Relaxed structures from a DFT study of the reaction O-MoO2Cl* + H2O → O-MoO2(OH)* + HCl (co-reactant's ligand exchange; following O-H* + MoO2Cl2 → O-MoO2Cl* + HCl; the grafted Mo is bonded to two O of the surface) on hydroxylated monoclinic HfO2(-111), with 2.3 terminal OH and 2.3 bridging OH per nm²

They can include metastable forms and reference structures, such as a clean host or a free molecule. Learned potentials proposed many of the starting structures, and made any amorphous part.

A slab (ClH11Hf36MoO80), relaxed in r2SCAN+rVV10 with the first 45 atoms held:
129
Lattice="11.8704 0 0 -4.9449 11.0328 0 0 0 27.5" pbc="T T F"
H 5.751 0.775 6.004
H 0.148 4.439 6
H 6.411 8.122 6.001
O 6.536 0.742 6.556
O 0.933 4.409 6.553
O 7.196 8.091 6.554
H 7.313 2.317 6.789
H 1.708 5.995 6.787
H -3.897 9.674 6.787
O 7.827 3.063 7.194
O 2.221 6.74 7.193
O -3.384 10.418 7.194
O 10.59 0.437 7.717
O 4.985 4.115 7.717
O -0.62 7.793 7.717
O 4.18 0.523 7.891
O -1.425 4.201 7.891
O 4.84 7.878 7.891
O 1.743 1.992 8.309
Hf 9.5 2.307 8.263
O 8.008 5.67 8.308
Hf 3.895 5.984 8.263
O 2.403 9.348 8.307
Hf -1.71 9.662 8.263
Hf 6.26 0.164 8.485
O 8.253 0.694 8.528
Hf 3.756 2.563 8.468
Hf 0.655 3.841 8.484
O 2.648 4.372 8.528
Hf -1.849 6.241 8.467
Hf 6.92 7.519 8.484
O -2.957 8.05 8.527
Hf 4.416 9.918 8.467
Hf 0.508 0.409 8.787
Hf 6.774 4.087 8.787
Hf 1.168 7.764 8.787
O 5.817 2.115 9.188
O 0.213 5.793 9.187
O 6.478 9.47 9.187
O -0.555 2.245 9.378
O 5.71 5.923 9.378
O 0.105 9.6 9.378
O 8.502 3.201 9.728
O 2.897 6.879 9.728
O -2.708 10.556 9.728
O 3.698 2.763 10.43
O -1.908 6.448 10.436
O 4.365 10.123 10.435
O 6.609 0.144 10.793
O 1.007 3.824 10.782
O 7.283 7.513 10.801
O 0.209 0.293 10.943
O 6.471 3.98 10.936
O 0.86 7.661 10.945
Hf 5.495 1.978 11.292
Hf -0.115 5.656 11.299
Hf 6.148 9.334 11.292
Hf -0.266 2.276 11.542
Hf 5.997 5.959 11.544
O 4.222 0.414 11.614
O -1.382 4.084 11.604
O 4.885 7.771 11.602
Hf 0.386 9.636 11.593
O 9.63 1.67 11.677
Hf 8.513 3.483 11.749
O 4.025 5.367 11.674
Hf 2.9 7.18 11.749
O -1.595 9.033 11.697
Hf -2.684 10.858 11.75
Hf 8.356 0.116 11.986
Hf 2.758 3.808 11.969
Hf -2.834 7.452 11.999
O 1.777 1.794 12.35
O 8.035 5.461 12.355
O 2.427 9.158 12.352
O 7.232 1.945 12.496
O 1.631 5.638 12.488
O -3.974 9.313 12.541
O 4.556 3.015 12.832
O -1.07 6.647 12.86
O 5.21 10.33 12.859
O -0.276 2.544 13.567
O 5.998 6.248 13.577
O 0.357 9.89 13.623
O 8.805 3.493 13.905
O 3.216 7.2 13.906
O 2.425 3.694 14.048
O -2.376 10.892 13.952
O -3.188 7.325 14.112
O 3.094 11.027 14.08
Hf 1.477 1.706 14.498
Hf 7.743 5.336 14.49
Hf 2.107 9.042 14.497
Hf -3.625 9.314 14.704
O 5.597 1.417 14.772
Hf 7.595 1.922 14.818
Hf 4.498 3.255 14.789
O 0 5.044 14.756
Hf 1.99 5.609 14.801
O 6.292 8.756 14.847
Hf 5.147 10.571 14.818
Hf -1.099 6.824 14.857
O 0.246 0.103 14.954
Hf -1.261 3.443 15.043
O 6.515 3.779 14.982
Hf 4.994 7.153 15.035
O 0.909 7.433 14.95
Hf -0.598 10.917 15.172
O 9.678 1.555 15.414
O 4.068 5.27 15.406
O -1.574 8.86 15.396
O 3.26 1.768 15.519
O -2.363 5.272 15.55
O 3.929 9.012 15.552
O 0.426 2.701 16.093
O 6.672 6.339 16.113
O 1.159 10.058 16.077
H 0.941 3.449 16.5
H 7.18 6.966 16.645
H 1.651 10.769 16.554
O 7.332 1.377 16.749
O 1.718 4.994 16.716
O -3.701 9.027 16.849
O -1.301 10.69 17.204
H 8.105 1.371 17.319
H 2.488 4.96 17.289
Cl -0.848 7.105 17.636
Mo -2.057 9.129 17.566
O -2.314 9.152 19.229

A slab (ClH11Hf36MoO80), relaxed in r2SCAN+rVV10 with the first 45 atoms held:
129
Lattice="11.8704 0 0 -4.9449 11.0328 0 0 0 27.5" pbc="T T F"
H 5.751 0.775 6.004
H 0.148 4.439 6
H 6.411 8.122 6.001
O 6.536 0.742 6.556
O 0.933 4.409 6.553
O 7.196 8.091 6.554
H 7.313 2.317 6.789
H 1.708 5.995 6.787
H -3.897 9.674 6.787
O 7.827 3.063 7.194
O 2.221 6.74 7.193
O -3.384 10.418 7.194
O 10.59 0.437 7.717
O 4.985 4.115 7.717
O -0.62 7.793 7.717
O 4.18 0.523 7.891
O -1.425 4.201 7.891
O 4.84 7.878 7.891
O 1.743 1.992 8.309
Hf 9.5 2.307 8.263
O 8.008 5.67 8.308
Hf 3.895 5.984 8.263
O 2.403 9.348 8.307
Hf -1.71 9.662 8.263
Hf 6.26 0.164 8.485
O 8.253 0.694 8.528
Hf 3.756 2.563 8.468
Hf 0.655 3.841 8.484
O 2.648 4.372 8.528
Hf -1.849 6.241 8.467
Hf 6.92 7.519 8.484
O -2.957 8.05 8.527
Hf 4.416 9.918 8.467
Hf 0.508 0.409 8.787
Hf 6.774 4.087 8.787
Hf 1.168 7.764 8.787
O 5.817 2.115 9.188
O 0.213 5.793 9.187
O 6.478 9.47 9.187
O -0.555 2.245 9.378
O 5.71 5.923 9.378
O 0.105 9.6 9.378
O 8.502 3.201 9.728
O 2.897 6.879 9.728
O -2.708 10.556 9.728
O 3.699 2.777 10.432
O -1.908 6.445 10.436
O 4.368 10.126 10.435
O 6.611 0.147 10.791
O 1.008 3.826 10.784
O 7.286 7.516 10.804
O 0.212 0.292 10.946
O 6.468 3.979 10.936
O 0.859 7.66 10.947
Hf 5.493 1.983 11.292
Hf -0.114 5.655 11.304
Hf 6.145 9.331 11.289
Hf -0.265 2.278 11.543
Hf 5.998 5.961 11.545
O 4.22 0.417 11.59
O -1.381 4.08 11.606
O 4.882 7.771 11.592
Hf 0.387 9.639 11.588
O 9.632 1.668 11.677
Hf 8.513 3.481 11.748
O 4.027 5.366 11.685
O -1.596 9.034 11.709
Hf -2.679 10.867 11.744
Hf 2.899 7.177 11.75
Hf 8.357 0.118 11.984
Hf 2.754 3.809 11.984
Hf -2.823 7.438 12.004
O 1.776 1.806 12.343
O 2.431 9.159 12.344
O 8.033 5.455 12.353
O 7.231 1.947 12.496
O 1.631 5.634 12.492
O -3.974 9.311 12.547
O 4.542 3.002 12.843
O -1.077 6.624 12.865
O 5.218 10.329 12.863
O -0.272 2.534 13.578
O 6.01 6.273 13.572
O 0.373 9.932 13.609
O 8.814 3.487 13.902
O 3.219 7.211 13.909
O -2.382 10.929 13.926
O 8.05 0.001 14.076
O 2.409 3.682 14.082
O -3.188 7.31 14.118
Hf 1.493 1.702 14.494
Hf 7.743 5.336 14.49
Hf 2.115 9.047 14.485
Hf -3.641 9.323 14.654
O 5.606 1.418 14.78
Hf 7.598 1.924 14.818
Hf 4.498 3.247 14.802
O 0.003 5.042 14.798
Hf 2.006 5.631 14.82
Hf 5.146 10.571 14.823
Hf -1.101 6.811 14.887
O 0.892 7.452 14.899
O 6.291 8.759 14.866
O 0.256 0.099 14.988
Hf -1.266 3.44 15.044
O 6.517 3.776 14.971
Hf 4.995 7.145 15.044
Hf -0.588 10.917 15.169
O 4.088 5.245 15.343
O -1.595 8.925 15.274
O 9.684 1.557 15.428
O 3.932 9.019 15.549
O 3.263 1.739 15.555
O 9.502 5.248 15.564
O 0.434 2.692 16.118
O 6.671 6.33 16.112
O 1.18 10.06 16.061
H 1.67 10.766 16.546
H 0.965 3.371 16.571
H 7.197 6.98 16.599
O 7.338 1.379 16.751
O 1.843 5.386 16.792
O -3.605 8.78 16.798
O -1.042 7.34 17.111
O -1.227 10.447 17.204
H 8.116 1.374 17.313
H 1.087 5.729 17.277
Mo -1.931 8.833 17.395
Cl -2.231 8.748 19.644

A slab (ClH11Hf36MoO80), relaxed in r2SCAN+rVV10 with the first 45 atoms held:
129
Lattice="11.8704 0 0 -4.9449 11.0328 0 0 0 27.5" pbc="T T F"
H 5.751 0.775 6.004
H 0.148 4.439 6
H 6.411 8.122 6.001
O 6.536 0.742 6.556
O 0.933 4.409 6.553
O 7.196 8.091 6.554
H 7.313 2.317 6.789
H 1.708 5.995 6.787
H -3.897 9.674 6.787
O 7.827 3.063 7.194
O 2.221 6.74 7.193
O -3.384 10.418 7.194
O 10.59 0.437 7.717
O 4.985 4.115 7.717
O -0.62 7.793 7.717
O 4.18 0.523 7.891
O -1.425 4.201 7.891
O 4.84 7.878 7.891
O 1.743 1.992 8.309
Hf 9.5 2.307 8.263
O 8.008 5.67 8.308
Hf 3.895 5.984 8.263
O 2.403 9.348 8.307
Hf -1.71 9.662 8.263
Hf 6.26 0.164 8.485
O 8.253 0.694 8.528
Hf 3.756 2.563 8.468
Hf 0.655 3.841 8.484
O 2.648 4.372 8.528
Hf -1.849 6.241 8.467
Hf 6.92 7.519 8.484
O -2.957 8.05 8.527
Hf 4.416 9.918 8.467
Hf 0.508 0.409 8.787
Hf 6.774 4.087 8.787
Hf 1.168 7.764 8.787
O 5.817 2.116 9.188
O 0.213 5.793 9.187
O 6.478 9.47 9.187
O -0.556 2.245 9.378
O 5.71 5.923 9.378
O 0.104 9.6 9.378
O 8.502 3.201 9.728
O 2.897 6.879 9.728
O -2.708 10.556 9.728
O 3.697 2.762 10.43
O -1.909 6.447 10.436
O 4.365 10.123 10.435
O 6.609 0.143 10.792
O 1.007 3.824 10.782
O 7.283 7.513 10.801
O 0.209 0.293 10.943
O 6.471 3.98 10.936
O 0.86 7.661 10.945
Hf 5.494 1.978 11.292
Hf -0.115 5.655 11.299
Hf 6.148 9.334 11.292
Hf -0.267 2.276 11.542
Hf 5.997 5.959 11.543
O 4.222 0.414 11.613
O -1.382 4.084 11.603
O 4.885 7.771 11.601
Hf 0.385 9.636 11.593
O 9.63 1.67 11.676
Hf 8.513 3.483 11.749
O 4.025 5.367 11.673
Hf 2.9 7.18 11.749
O -1.596 9.033 11.696
Hf -2.684 10.858 11.749
Hf 8.356 0.116 11.986
Hf 2.758 3.808 11.969
Hf -2.834 7.452 11.999
O 1.776 1.794 12.35
O 8.035 5.461 12.355
O 2.427 9.158 12.352
O 7.232 1.945 12.495
O 1.631 5.638 12.488
O -3.974 9.313 12.541
O 4.556 3.015 12.832
O -1.07 6.647 12.859
O 5.21 10.33 12.859
O -0.276 2.544 13.567
O 5.998 6.248 13.577
O 0.357 9.89 13.623
O 8.805 3.493 13.905
O 3.216 7.2 13.906
O 2.425 3.693 14.048
O -2.376 10.891 13.952
O -3.188 7.325 14.112
O 3.094 11.026 14.08
Hf 1.477 1.706 14.498
Hf 7.743 5.336 14.49
Hf 2.108 9.041 14.497
Hf -3.626 9.313 14.704
O 5.597 1.417 14.773
Hf 7.594 1.922 14.818
Hf 4.498 3.255 14.789
O -0.001 5.044 14.756
Hf 1.989 5.608 14.801
O 6.291 8.756 14.847
Hf 5.147 10.571 14.819
Hf -1.1 6.825 14.856
O 0.246 0.103 14.954
Hf -1.261 3.442 15.042
O 6.515 3.779 14.982
Hf 4.994 7.153 15.035
O 0.909 7.433 14.951
Hf -0.599 10.916 15.172
O 9.678 1.555 15.414
O 4.068 5.269 15.406
O -1.575 8.86 15.396
O 3.259 1.767 15.519
O -2.363 5.272 15.55
O 3.93 9.012 15.552
O 0.426 2.701 16.093
O 6.672 6.339 16.112
O 1.158 10.057 16.077
H 0.941 3.448 16.501
H 7.18 6.965 16.645
H 1.65 10.766 16.556
O 7.332 1.379 16.749
O 1.717 4.993 16.716
O -3.701 9.029 16.851
O -1.3 10.689 17.205
H 8.105 1.374 17.319
H 2.488 4.962 17.289
Cl -0.851 7.106 17.638
Mo -2.059 9.131 17.57
O -2.317 9.156 19.232

A slab (ClH11Hf36MoO80), relaxed in r2SCAN+rVV10 with the first 45 atoms held:
129
Lattice="11.8704 0 0 -4.9449 11.0328 0 0 0 27.5" pbc="T T F"
H 5.751 0.775 6.004
H 0.148 4.439 6
H 6.411 8.122 6.001
O 6.536 0.742 6.556
O 0.933 4.409 6.553
O 7.196 8.091 6.554
H 7.313 2.317 6.789
H 1.708 5.995 6.787
H -3.897 9.674 6.787
O 7.827 3.063 7.194
O 2.221 6.74 7.193
O -3.384 10.418 7.194
O 10.59 0.437 7.717
O 4.985 4.115 7.717
O -0.62 7.793 7.717
O 4.18 0.523 7.891
O -1.425 4.201 7.891
O 4.84 7.878 7.891
O 1.743 1.992 8.309
Hf 9.5 2.307 8.263
O 8.008 5.67 8.308
Hf 3.895 5.984 8.263
O 2.403 9.348 8.307
Hf -1.71 9.662 8.263
Hf 6.26 0.164 8.485
O 8.253 0.694 8.528
Hf 3.756 2.563 8.468
Hf 0.655 3.841 8.484
O 2.648 4.372 8.528
Hf -1.849 6.241 8.467
Hf 6.92 7.519 8.484
O -2.957 8.05 8.527
Hf 4.416 9.918 8.467
Hf 0.508 0.409 8.787
Hf 6.774 4.087 8.787
Hf 1.168 7.764 8.787
O 5.817 2.115 9.188
O 0.213 5.793 9.187
O 6.478 9.47 9.187
O -0.555 2.245 9.378
O 5.71 5.923 9.378
O 0.105 9.6 9.378
O 8.502 3.201 9.728
O 2.897 6.879 9.728
O -2.708 10.556 9.728
O 3.699 2.768 10.43
O -1.908 6.447 10.438
O 4.365 10.122 10.435
O 6.61 0.144 10.792
O 1.005 3.829 10.782
O 7.286 7.515 10.806
O 0.21 0.291 10.945
O 6.47 3.979 10.935
O 0.859 7.659 10.946
Hf 5.495 1.98 11.292
Hf -0.119 5.659 11.309
Hf 6.146 9.331 11.289
Hf -0.266 2.278 11.542
Hf 5.999 5.96 11.543
O 4.222 0.417 11.6
O -1.383 4.082 11.609
O 4.884 7.771 11.601
Hf 0.385 9.636 11.59
O 9.629 1.668 11.674
Hf 8.513 3.481 11.75
O 4.026 5.366 11.674
Hf 2.901 7.177 11.749
O -1.598 9.037 11.705
Hf -2.68 10.87 11.745
Hf 8.356 0.116 11.985
Hf 2.756 3.807 11.97
Hf -2.82 7.44 12.011
O 1.772 1.808 12.339
O 2.429 9.155 12.349
O 8.034 5.457 12.355
O 7.231 1.945 12.496
O 1.632 5.634 12.495
O -3.974 9.312 12.545
O 4.551 3.01 12.836
O -1.071 6.641 12.874
O 5.216 10.332 12.86
O -0.28 2.531 13.572
O 5.996 6.246 13.574
O 0.365 9.91 13.616
O 8.804 3.486 13.905
O 3.212 7.196 13.907
O -2.388 10.933 13.928
O 2.424 3.684 14.057
O -3.195 7.307 14.125
O 3.098 11.028 14.077
Hf 1.48 1.711 14.5
Hf 7.743 5.334 14.493
Hf 2.108 9.039 14.492
Hf -3.644 9.327 14.652
O 5.597 1.421 14.768
Hf 7.592 1.924 14.814
Hf 4.495 3.249 14.796
O -0.004 5.041 14.762
Hf 1.986 5.609 14.803
O 6.283 8.757 14.85
Hf 5.14 10.57 14.821
Hf -1.102 6.807 14.91
O 0.248 0.099 14.983
O 6.509 3.779 14.983
Hf 4.993 7.146 15.034
O 0.905 7.435 14.963
Hf -1.265 3.433 15.051
Hf -0.597 10.917 15.167
O -1.605 8.93 15.274
O 9.673 1.552 15.423
O 4.066 5.266 15.406
O 3.262 1.751 15.551
O 9.503 5.244 15.567
O 3.926 9.012 15.551
O 0.425 2.7 16.099
O 6.667 6.337 16.112
O 1.178 10.068 16.059
H 0.939 3.452 16.504
H 1.666 10.776 16.542
H 7.194 6.996 16.587
O 7.326 1.385 16.749
O 1.718 4.985 16.715
O -3.632 8.81 16.794
O -1.1 7.355 17.121
O -1.234 10.461 17.196
H 8.103 1.382 17.314
H 2.489 4.954 17.287
Mo -1.961 8.855 17.402
Cl -2.272 8.8 19.649

A slab (ClH13Hf36MoO81), relaxed in r2SCAN+rVV10 with the first 45 atoms held:
132
Lattice="11.8704 0 0 -4.9449 11.0328 0 0 0 27.5" pbc="T T F"
H 5.751 0.775 6.004
H 0.148 4.439 6
H 6.411 8.122 6.001
O 6.536 0.742 6.556
O 0.933 4.409 6.553
O 7.196 8.091 6.554
H 7.313 2.317 6.789
H 1.708 5.995 6.787
H -3.897 9.674 6.787
O 7.827 3.063 7.194
O 2.221 6.74 7.193
O -3.384 10.418 7.194
O 10.59 0.437 7.717
O 4.985 4.115 7.717
O -0.62 7.793 7.717
O 4.18 0.523 7.891
O -1.425 4.201 7.891
O 4.84 7.878 7.891
O 1.743 1.992 8.309
Hf 9.5 2.307 8.263
O 8.008 5.67 8.308
Hf 3.895 5.984 8.263
O 2.403 9.348 8.307
Hf -1.71 9.662 8.263
Hf 6.26 0.164 8.485
O 8.253 0.694 8.528
Hf 3.756 2.563 8.468
Hf 0.655 3.841 8.484
O 2.648 4.372 8.528
Hf -1.849 6.241 8.467
Hf 6.92 7.519 8.484
O -2.957 8.05 8.527
Hf 4.416 9.918 8.467
Hf 0.508 0.409 8.787
Hf 6.774 4.087 8.787
Hf 1.168 7.764 8.787
O 5.817 2.115 9.188
O 0.213 5.793 9.187
O 6.478 9.47 9.187
O -0.555 2.245 9.378
O 5.71 5.923 9.378
O 0.105 9.6 9.378
O 8.502 3.201 9.728
O 2.897 6.879 9.728
O -2.708 10.556 9.728
O 3.696 2.774 10.428
O -1.901 6.449 10.437
O 4.367 10.12 10.432
O 6.609 0.149 10.785
O 1.011 3.833 10.788
O 7.286 7.515 10.814
O 0.209 0.29 10.943
O 6.465 3.983 10.94
O 0.859 7.656 10.949
Hf 5.495 1.982 11.285
Hf -0.113 5.657 11.302
Hf 6.148 9.33 11.287
Hf -0.267 2.28 11.541
O 4.217 0.414 11.582
O -1.38 4.08 11.591
Hf 5.993 5.965 11.585
O 4.883 7.771 11.594
Hf 0.385 9.639 11.583
O 9.635 1.672 11.676
Hf 8.511 3.489 11.746
O 4.019 5.366 11.692
Hf 2.909 7.183 11.75
O -1.593 9.026 11.717
Hf -2.68 10.86 11.744
Hf 8.358 0.126 11.969
Hf 2.755 3.802 11.977
Hf -2.825 7.433 12.008
O 1.769 1.795 12.336
O 8.037 5.461 12.348
O 2.431 9.163 12.333
O 7.229 1.955 12.485
O 1.634 5.643 12.513
O -3.978 9.31 12.553
O 4.533 2.988 12.83
O -1.077 6.588 12.879
O 5.218 10.332 12.85
O -0.266 2.565 13.577
O 5.997 6.248 13.612
O 0.372 9.944 13.601
O 8.821 3.487 13.895
O 3.244 7.238 13.934
O -2.381 10.921 13.927
O 8.049 0.025 14.047
O 2.384 3.665 14.068
O -3.181 7.317 14.115
Hf 1.496 1.696 14.482
Hf 7.73 5.339 14.484
Hf 2.116 9.068 14.466
Hf -3.65 9.312 14.66
O 5.609 1.403 14.775
Hf 7.596 1.929 14.808
Hf 4.498 3.233 14.785
Hf 2.031 5.641 14.762
O 0.893 7.466 14.849
Hf 5.147 10.6 14.805
O 0.047 5.05 14.926
Hf -1.092 6.815 14.895
O 6.276 8.766 14.899
O 0.255 0.099 14.968
Hf -1.268 3.447 15.05
O 6.518 3.759 14.967
Hf 4.979 7.173 15.163
Hf -0.59 10.915 15.165
O 4.062 5.19 15.276
O -1.593 8.923 15.285
O 9.682 1.575 15.434
O 3.914 9.114 15.543
O 3.258 1.735 15.555
O 9.51 5.248 15.551
O 0.415 2.634 16.128
O 6.722 6.302 16.095
O 1.178 10.052 16.062
H 1.671 10.776 16.523
O 7.34 1.35 16.74
H 0.944 3.249 16.652
H 7.208 6.86 16.713
O 2.006 5.675 16.827
O -3.592 8.792 16.815
O -1.012 7.351 17.12
H 1.211 6.028 17.243
H 3.302 6.43 17.216
O 4.118 7.056 17.22
O -1.218 10.455 17.213
H 8.129 1.344 17.287
H 3.776 7.932 17.439
Mo -1.917 8.841 17.4
Cl -2.205 8.746 19.656

A slab (ClH13Hf36MoO81), relaxed in r2SCAN+rVV10 with the first 45 atoms held:
132
Lattice="11.8704 0 0 -4.9449 11.0328 0 0 0 27.5" pbc="T T F"
H 5.751 0.775 6.004
H 0.148 4.439 6
H 6.411 8.122 6.001
O 6.536 0.742 6.556
O 0.933 4.409 6.553
O 7.196 8.091 6.554
H 7.313 2.317 6.789
H 1.708 5.995 6.787
H -3.897 9.674 6.787
O 7.827 3.063 7.194
O 2.221 6.74 7.193
O -3.384 10.418 7.194
O 10.59 0.437 7.717
O 4.985 4.115 7.717
O -0.62 7.793 7.717
O 4.18 0.523 7.891
O -1.425 4.201 7.891
O 4.84 7.878 7.891
O 1.743 1.992 8.309
Hf 9.5 2.307 8.263
O 8.008 5.67 8.308
Hf 3.895 5.984 8.263
O 2.403 9.348 8.307
Hf -1.71 9.662 8.263
Hf 6.26 0.164 8.485
O 8.253 0.694 8.528
Hf 3.756 2.563 8.468
Hf 0.655 3.841 8.484
O 2.648 4.372 8.528
Hf -1.849 6.241 8.467
Hf 6.92 7.519 8.484
O -2.957 8.05 8.527
Hf 4.416 9.918 8.467
Hf 0.508 0.409 8.787
Hf 6.774 4.087 8.787
Hf 1.168 7.764 8.787
O 5.817 2.115 9.188
O 0.213 5.793 9.187
O 6.478 9.47 9.187
O -0.555 2.245 9.378
O 5.71 5.923 9.378
O 0.105 9.6 9.378
O 8.502 3.201 9.728
O 2.897 6.879 9.728
O -2.708 10.556 9.728
O 3.694 2.764 10.426
O -1.904 6.447 10.441
O 4.365 10.116 10.432
O 6.608 0.143 10.786
O 1.006 3.834 10.787
O 7.286 7.515 10.815
O 0.209 0.289 10.942
O 6.467 3.984 10.938
O 0.86 7.656 10.948
Hf 5.497 1.977 11.281
Hf -0.118 5.661 11.309
Hf 6.149 9.33 11.287
Hf -0.269 2.278 11.541
O 4.221 0.411 11.597
O -1.38 4.084 11.607
Hf 5.995 5.965 11.581
O 4.883 7.771 11.598
Hf 0.383 9.633 11.586
O 9.631 1.673 11.669
Hf 8.509 3.49 11.747
O 4.02 5.364 11.685
Hf 2.91 7.18 11.749
O -1.598 9.029 11.706
Hf -2.681 10.862 11.745
Hf 8.359 0.123 11.969
Hf 2.753 3.8 11.967
Hf -2.823 7.436 12.017
O 1.768 1.796 12.334
O 2.429 9.157 12.34
O 8.034 5.462 12.356
O 7.23 1.953 12.481
O 1.637 5.641 12.513
O -3.977 9.311 12.553
O 4.539 2.993 12.814
O 5.22 10.337 12.848
O -1.065 6.627 12.886
O -0.279 2.535 13.574
O 5.993 6.254 13.61
O 0.359 9.897 13.613
O 8.809 3.488 13.895
O 3.23 7.224 13.934
O -2.388 10.925 13.93
O 8.043 0.018 14.045
O 2.389 3.657 14.051
O -3.189 7.312 14.126
Hf 1.487 1.701 14.49
Hf 7.724 5.342 14.491
Hf 2.109 9.055 14.475
Hf -3.656 9.315 14.662
O 5.607 1.389 14.75
Hf 7.595 1.923 14.804
Hf 4.508 3.22 14.764
O 0.023 5.042 14.83
Hf 2.017 5.61 14.766
Hf 5.146 10.601 14.802
Hf -1.091 6.808 14.918
O 6.267 8.76 14.886
O 0.252 0.101 14.986
Hf -1.274 3.444 15.041
O 6.517 3.756 14.973
O 0.924 7.431 14.97
Hf 4.965 7.166 15.148
Hf -0.598 10.906 15.17
O 4.084 5.178 15.268
O -1.605 8.926 15.287
O 9.672 1.57 15.43
O 3.913 9.117 15.539
O 3.262 1.742 15.556
O 9.507 5.248 15.556
O 0.415 2.684 16.115
O 6.69 6.309 16.118
O 1.181 10.058 16.064
H 0.898 3.413 16.546
H 1.67 10.79 16.518
O 7.324 1.357 16.737
H 7.201 6.914 16.67
O 1.922 5.186 16.804
O -3.626 8.813 16.81
H 2.63 4.622 17.132
O 3.848 7.081 17.138
O -1.09 7.354 17.133
H 3.102 6.422 17.202
O -1.226 10.46 17.207
H 8.107 1.356 17.294
H 3.479 7.957 17.313
Mo -1.955 8.855 17.411
Cl -2.258 8.797 19.663

A slab (ClH13Hf36MoO81), relaxed in r2SCAN+rVV10 with the first 45 atoms held:
132
Lattice="11.8704 0 0 -4.9449 11.0328 0 0 0 27.5" pbc="T T F"
H 5.751 0.775 6.004
H 0.148 4.439 6
H 6.411 8.122 6.001
O 6.536 0.742 6.556
O 0.933 4.409 6.553
O 7.196 8.091 6.554
H 7.313 2.317 6.789
H 1.708 5.995 6.787
H -3.897 9.674 6.787
O 7.827 3.063 7.194
O 2.221 6.74 7.193
O -3.384 10.418 7.194
O 10.59 0.437 7.717
O 4.985 4.115 7.717
O -0.62 7.793 7.717
O 4.18 0.523 7.891
O -1.425 4.201 7.891
O 4.84 7.878 7.891
O 1.743 1.992 8.309
Hf 9.5 2.307 8.263
O 8.008 5.67 8.308
Hf 3.895 5.984 8.263
O 2.403 9.348 8.307
Hf -1.71 9.662 8.263
Hf 6.26 0.164 8.485
O 8.253 0.694 8.528
Hf 3.756 2.563 8.468
Hf 0.655 3.841 8.484
O 2.648 4.372 8.528
Hf -1.849 6.241 8.467
Hf 6.92 7.519 8.484
O -2.957 8.05 8.527
Hf 4.416 9.918 8.467
Hf 0.508 0.409 8.787
Hf 6.774 4.087 8.787
Hf 1.168 7.764 8.787
O 5.817 2.116 9.188
O 0.213 5.793 9.187
O 6.478 9.47 9.187
O -0.556 2.245 9.378
O 5.71 5.923 9.378
O 0.104 9.6 9.378
O 8.502 3.201 9.728
O 2.897 6.879 9.728
O -2.708 10.556 9.728
O 3.703 2.768 10.429
O -1.906 6.452 10.438
O 4.363 10.128 10.438
O 6.619 0.144 10.8
O 1.005 3.832 10.777
O 7.283 7.516 10.809
O 0.21 0.294 10.946
O 6.471 3.976 10.938
O 0.859 7.66 10.947
Hf 5.502 1.978 11.293
Hf -0.119 5.659 11.308
Hf 6.132 9.341 11.304
Hf -0.267 2.28 11.537
Hf 5.999 5.963 11.539
O 4.225 0.417 11.591
O -1.388 4.086 11.594
O 4.878 7.767 11.597
Hf 0.39 9.639 11.588
O 9.633 1.669 11.687
Hf 8.513 3.481 11.748
O 4.024 5.365 11.671
Hf 2.898 7.175 11.75
O -1.594 9.036 11.704
Hf -2.676 10.87 11.739
Hf 8.374 0.106 12.01
Hf 2.757 3.81 11.964
Hf -2.822 7.441 12.004
O 1.776 1.811 12.328
O 8.033 5.46 12.351
O 2.426 9.154 12.358
O 7.235 1.941 12.51
O 1.624 5.63 12.496
O -3.969 9.312 12.536
O 4.551 3.008 12.838
O -1.075 6.636 12.883
O 5.205 10.307 12.886
O -0.261 2.58 13.559
O 5.996 6.25 13.571
O 0.357 9.908 13.617
O 8.801 3.503 13.899
O 3.2 7.179 13.9
O -2.362 10.941 13.912
O 2.428 3.69 14.055
O -3.197 7.317 14.124
O 3.1 11.024 14.11
Hf 1.489 1.717 14.471
Hf 7.739 5.341 14.486
Hf 2.102 9.03 14.494
Hf -3.654 9.34 14.624
O 5.596 1.427 14.772
Hf 7.592 1.933 14.814
Hf 4.494 3.254 14.796
O -0.006 5.051 14.789
Hf 1.982 5.606 14.81
O 0.255 0.12 14.865
Hf -1.109 6.815 14.913
O 6.286 8.758 14.881
Hf 5.118 10.567 14.908
Hf -1.272 3.448 15.033
O 6.508 3.784 14.985
Hf 4.984 7.145 15.031
O 0.896 7.435 14.982
Hf -0.591 10.925 15.162
O -1.633 8.946 15.299
O 9.67 1.59 15.418
O 4.066 5.267 15.415
O 3.902 8.965 15.548
O 3.257 1.754 15.552
O 9.497 5.257 15.565
O 0.399 2.658 16.113
O 6.663 6.335 16.115
O 1.171 10.065 16.058
H 0.92 3.404 16.517
H 1.663 10.775 16.537
H 7.188 6.996 16.584
O 7.33 1.369 16.746
O 1.726 4.952 16.717
O -3.681 8.95 16.814
O -1.164 7.381 17.144
O 5.766 10.676 17.143
H 11.125 0.52 17.178
O -1.209 10.479 17.219
H 8.107 1.338 17.309
H 2.507 4.922 17.276
H 6.493 10.048 17.298
Mo -1.987 8.904 17.407
Cl -2.35 8.857 19.653
